Relaxed point defects in Ti7Al13 (Pmmm)

Each is one defect in a periodic cell, named by the atoms that it adds and removes. Nearby atoms may have rearranged, and its site needn't be the most stable one. Unless it was free, the lattice is the bulk crystal's, which may come from another functional.

One interstitial H atom (Al78HTi42, net moment 2.5 μB), relaxed in r2SCAN with the lattice free:
121
Lattice="3.9482 3.9462 0 0 7.8924 0 0 -19.731 60.6851" pbc="T T T"
H 0 3.945 0.298
Al 1.974 1.972 2.036
Al 1.974 5.918 2.036
Ti 0 -0.002 2.275
Ti 0 3.945 2.286
Al 0 1.972 4.164
Al 1.974 3.945 4.165
Al 0 5.917 4.164
Al 1.975 7.891 4.165
Ti 0 -0.002 6.073
Ti 0 3.945 6.076
Al 1.974 1.972 6.268
Al 1.974 5.918 6.268
Al 0 -1.974 8.14
Al 0 1.971 8.14
Ti 1.974 -0.002 8.341
Ti 1.974 3.945 8.341
Al 0 -0.002 10.228
Al 1.974 1.972 10.227
Al 0 3.945 10.228
Al 1.974 5.918 10.227
Ti 1.974 -0.002 12.114
Ti 1.975 3.945 12.114
Al 0 -1.975 12.313
Al 0 1.972 12.313
Al 0 -3.948 14.186
Al 0 -0.002 14.186
Ti 1.974 -1.975 14.386
Ti 1.974 1.972 14.386
Al 0 -1.975 16.271
Al 1.974 -0.002 16.273
Al 0 1.972 16.271
Al 1.974 3.945 16.273
Ti 1.974 -1.975 18.158
Ti 1.974 1.972 18.158
Al 0 -3.948 18.358
Al 0 -0.002 18.358
Al 1.974 -3.948 20.229
Al 1.974 -0.002 20.229
Ti 0 -5.921 20.432
Ti 0 -1.975 20.432
Al 0 -3.948 22.313
Al 1.974 -1.975 22.317
Al 0 -0.002 22.312
Al 1.974 1.972 22.317
Ti 0 -5.921 24.198
Ti 0 -1.975 24.198
Al 1.974 -3.948 24.397
Al 1.974 -0.002 24.397
Al 1.974 -5.921 26.271
Al 1.974 -1.975 26.271
Ti 0 -7.894 26.469
Ti 0 -3.948 26.469
Al 1.974 -3.948 28.348
Al 1.974 -0.002 28.348
Al 0 -5.921 28.351
Al 0 -1.975 28.351
Ti 0 -7.894 30.336
Al 1.974 -5.921 30.336
Ti 0 -3.948 30.336
Al 1.974 -1.975 30.336
Al 0 -9.867 32.32
Al 1.974 -7.894 32.323
Al 0 -5.921 32.32
Al 1.974 -3.948 32.323
Ti 0 -7.894 34.202
Ti 0 -3.948 34.202
Al 1.974 -5.921 34.4
Al 1.974 -1.975 34.4
Al 1.974 -7.894 36.274
Al 1.974 -3.948 36.274
Ti 0 -9.867 36.474
Ti 0 -5.921 36.474
Al 0 -11.84 38.359
Al 1.974 -9.867 38.355
Al 0 -7.894 38.359
Al 1.974 -5.921 38.355
Ti 0 -9.867 40.24
Ti 0 -5.921 40.24
Al 1.974 -7.894 40.443
Al 1.974 -3.948 40.443
Al 0 -11.84 42.313
Al 0 -7.894 42.313
Ti 1.974 -9.867 42.514
Ti 1.974 -5.921 42.514
Al 0 -13.813 44.4
Al 1.974 -11.84 44.399
Al 0 -9.867 44.4
Al 1.974 -7.894 44.399
Ti 1.974 -9.867 46.285
Ti 1.974 -5.921 46.285
Al 0 -11.84 46.485
Al 0 -7.894 46.485
Al 0 -13.813 48.358
Al 0 -9.867 48.358
Ti 1.974 -11.84 48.558
Ti 1.974 -7.894 48.558
Al 0 -15.786 50.444
Al 1.974 -13.813 50.445
Al 0 -11.84 50.444
Al 1.974 -9.867 50.445
Ti 1.975 -11.84 52.33
Ti 1.974 -7.894 52.33
Al 0 -13.813 52.531
Al 0 -9.868 52.531
Al 1.974 -13.813 54.403
Al 1.974 -9.867 54.403
Ti 0 -15.786 54.595
Ti 0 -11.84 54.598
Al 0 -17.759 56.507
Al 1.974 -15.786 56.507
Al 0 -13.813 56.507
Al 1.975 -11.84 56.507
Ti 0 -15.786 58.378
Ti 0 -11.84 58.395
Al 1.974 -13.813 58.639
Al 1.974 -9.867 58.639
Ti 0 -17.784 60.678
Ti 1.999 -15.786 60.677
Ti 0 -13.788 60.678
Ti 1.95 -11.84 60.677
